Relaxed surfaces of BaCaCo2Si2 (Pmma)

Miller indices refer to the conventional cell with roughly a = 5.5 Å, b = 5.5 Å, c = 9.0 Å. A slab's termination, or an adsorbate's site, needn't be the most stable one. Unless it was free, the lattice is the bulk crystal's, which may come from another functional.

A (001) slab (4 Ba, 4 Ca, 8 Co and 8 Si atoms), relaxed in r2SCAN:
24
Lattice="5.5015 0 0 0 5.4839 0 0 0 30.7893" pbc="T T F"
Ba 4.126 0 7.859
Ca 1.375 2.742 8.56
Si 1.375 0 9.7
Si 4.126 2.742 9.678
Co 2.763 1.361 10.837
Co 5.49 1.361 10.837
Co 2.763 4.123 10.837
Co 5.49 4.123 10.837
Si 1.375 2.742 11.939
Si 4.126 0 11.996
Ca 4.126 2.742 13.258
Ba 1.375 0 13.796
Ba 4.126 0 16.994
Ca 1.375 2.742 17.531
Si 1.375 0 18.793
Si 4.126 2.742 18.851
Co 0.012 1.361 19.953
Co 2.739 1.361 19.953
Co 0.012 4.123 19.953
Co 2.739 4.123 19.953
Si 4.126 0 21.089
Si 1.375 2.742 21.111
Ca 4.126 2.742 22.229
Ba 1.375 0 22.93
